Relaxed surfaces of W2Nb3Si3C (P63/mcm)

Miller indices refer to the conventional cell with roughly a = 7.4 Å, c = 5.3 Å. A slab's termination, or an adsorbate's site, needn't be the most stable one. Unless it was free, the lattice is the bulk crystal's, which may come from another functional.

A (10-10) slab with H added as an adsorbate (C4HNb12Si12W8), relaxed in RPBE with the first 24 atoms held:
37
Lattice="5.3296 0 0 0 7.4963 0 0 0 26.5617" pbc="T T F"
Si 3.997 1.627 6.113
Si 1.332 5.869 6.113
W 0 3.748 6.719
W 2.665 3.748 6.719
Nb 1.332 0.926 7.2
Nb 3.997 6.571 7.2
C 0 0 8.739
C 2.665 0 8.739
Nb 3.997 1.744 8.816
Si 1.332 3.075 8.802
Si 3.997 4.421 8.802
Nb 1.332 5.753 8.816
Nb 1.332 0.885 10.269
Nb 3.997 6.612 10.269
W 0 3.748 10.96
W 2.665 3.748 10.96
Si 3.997 1.525 11.437
Si 1.332 5.971 11.437
Si 1.332 2.223 12.625
Si 3.997 5.273 12.625
W 0 0 13.101
W 2.665 0 13.101
Nb 3.997 2.863 13.792
Nb 1.332 4.633 13.792
Nb 1.332 1.994 15.238
Nb 3.997 5.498 15.243
Si 3.997 0.672 15.257
C 2.668 3.739 15.322
C 5.326 3.739 15.322
Si 1.332 6.815 15.268
Nb 1.332 4.628 16.843
Nb 3.997 2.801 16.867
W 0.002 7.468 17.367
W 2.663 7.468 17.367
Si 1.332 2.136 17.918
Si 3.997 5.325 17.942
H 1.332 6.674 18.462

A (10-10) slab with H added as an adsorbate (C4HNb12Si12W8), relaxed in RPBE with the first 24 atoms held:
37
Lattice="5.3296 0 0 0 7.4963 0 0 0 26.5617" pbc="T T F"
Si 3.997 1.627 6.113
Si 1.332 5.869 6.113
W 0 3.748 6.719
W 2.665 3.748 6.719
Nb 1.332 0.926 7.2
Nb 3.997 6.571 7.2
C 0 0 8.739
C 2.665 0 8.739
Nb 3.997 1.744 8.816
Si 1.332 3.075 8.802
Si 3.997 4.421 8.802
Nb 1.332 5.753 8.816
Nb 1.332 0.885 10.269
Nb 3.997 6.612 10.269
W 0 3.748 10.96
W 2.665 3.748 10.96
Si 3.997 1.525 11.437
Si 1.332 5.971 11.437
Si 1.332 2.223 12.625
Si 3.997 5.273 12.625
W 0 0 13.101
W 2.665 0 13.101
Nb 3.997 2.863 13.792
Nb 1.332 4.633 13.792
Si 3.993 0.667 15.26
Nb 1.331 1.999 15.253
C 0 3.748 15.33
C 2.665 3.748 15.319
Nb 3.998 5.497 15.253
Si 1.337 6.829 15.26
Nb 3.99 2.819 16.857
Nb 1.34 4.677 16.857
W 2.665 0 17.303
W 0 0 17.514
Si 1.346 2.148 17.944
Si 3.983 5.348 17.944
H 0 0 19.245

A (10-10) slab with O added as an adsorbate (C4Nb12OSi12W8), relaxed in RPBE with the first 24 atoms held:
37
Lattice="5.3296 0 0 0 7.4963 0 0 0 26.5617" pbc="T T F"
Si 3.997 1.627 6.113
Si 1.332 5.869 6.113
W 0 3.748 6.719
W 2.665 3.748 6.719
Nb 1.332 0.926 7.2
Nb 3.997 6.571 7.2
C 0 0 8.739
C 2.665 0 8.739
Nb 3.997 1.744 8.816
Si 1.332 3.075 8.802
Si 3.997 4.421 8.802
Nb 1.332 5.753 8.816
Nb 1.332 0.885 10.269
Nb 3.997 6.612 10.269
W 0 3.748 10.96
W 2.665 3.748 10.96
Si 3.997 1.525 11.437
Si 1.332 5.971 11.437
Si 1.332 2.223 12.625
Si 3.997 5.273 12.625
W 0 0 13.101
W 2.665 0 13.101
Nb 3.997 2.863 13.792
Nb 1.332 4.633 13.792
Si 3.997 0.669 15.246
Nb 1.332 2.011 15.238
C 2.671 3.752 15.338
C 5.323 3.752 15.338
Nb 3.997 5.51 15.259
Si 1.332 6.817 15.25
Nb 3.997 2.809 16.901
Nb 1.332 4.693 16.866
W 0.007 0.051 17.359
W 2.658 0.051 17.359
Si 1.332 2.249 17.903
Si 3.997 5.364 17.949
O 3.997 1.192 18.433

A (10-10) slab with O added as an adsorbate (C4Nb12OSi12W8), relaxed in RPBE with the first 24 atoms held:
37
Lattice="5.3296 0 0 0 7.4963 0 0 0 26.5617" pbc="T T F"
Si 3.997 1.627 6.113
Si 1.332 5.869 6.113
W 0 3.748 6.719
W 2.665 3.748 6.719
Nb 1.332 0.926 7.2
Nb 3.997 6.571 7.2
C 0 0 8.739
C 2.665 0 8.739
Nb 3.997 1.744 8.816
Si 1.332 3.075 8.802
Si 3.997 4.421 8.802
Nb 1.332 5.753 8.816
Nb 1.332 0.885 10.269
Nb 3.997 6.612 10.269
W 0 3.748 10.96
W 2.665 3.748 10.96
Si 3.997 1.525 11.437
Si 1.332 5.971 11.437
Si 1.332 2.223 12.625
Si 3.997 5.273 12.625
W 0 0 13.101
W 2.665 0 13.101
Nb 3.997 2.863 13.792
Nb 1.332 4.633 13.792
Si 3.997 0.685 15.239
Nb 3.997 5.508 15.23
Nb 1.332 1.998 15.278
C 0.003 3.761 15.322
C 2.661 3.761 15.322
Si 1.332 6.824 15.287
Nb 3.997 2.854 16.835
Nb 1.332 4.702 16.883
W 2.712 0.022 17.348
W 5.282 0.022 17.348
Si 1.332 2.26 17.951
Si 3.997 5.376 17.956
O 1.332 0.74 18.824

A (10-10) slab with O added as an adsorbate (C4Nb12OSi12W8), relaxed in RPBE with the first 24 atoms held:
37
Lattice="5.3296 0 0 0 7.4963 0 0 0 26.5617" pbc="T T F"
Si 3.997 1.627 6.113
Si 1.332 5.869 6.113
W 0 3.748 6.719
W 2.665 3.748 6.719
Nb 1.332 0.926 7.2
Nb 3.997 6.571 7.2
C 0 0 8.739
C 2.665 0 8.739
Nb 3.997 1.744 8.816
Si 1.332 3.075 8.802
Si 3.997 4.421 8.802
Nb 1.332 5.753 8.816
Nb 1.332 0.885 10.269
Nb 3.997 6.612 10.269
W 0 3.748 10.96
W 2.665 3.748 10.96
Si 3.997 1.525 11.437
Si 1.332 5.971 11.437
Si 1.332 2.223 12.625
Si 3.997 5.273 12.625
W 0 0 13.101
W 2.665 0 13.101
Nb 3.997 2.863 13.792
Nb 1.332 4.633 13.792
Nb 1.345 1.999 15.236
Nb 3.984 5.498 15.236
Si 4.025 0.66 15.3
C 0 3.748 15.31
C 2.665 3.748 15.335
Si 1.305 6.837 15.3
Nb 4.013 2.824 16.854
Nb 1.317 4.673 16.854
W 2.665 0 17.3
Si 1.401 2.187 17.906
Si 3.929 5.309 17.906
W 0 0 18.079
O 0 0 19.794
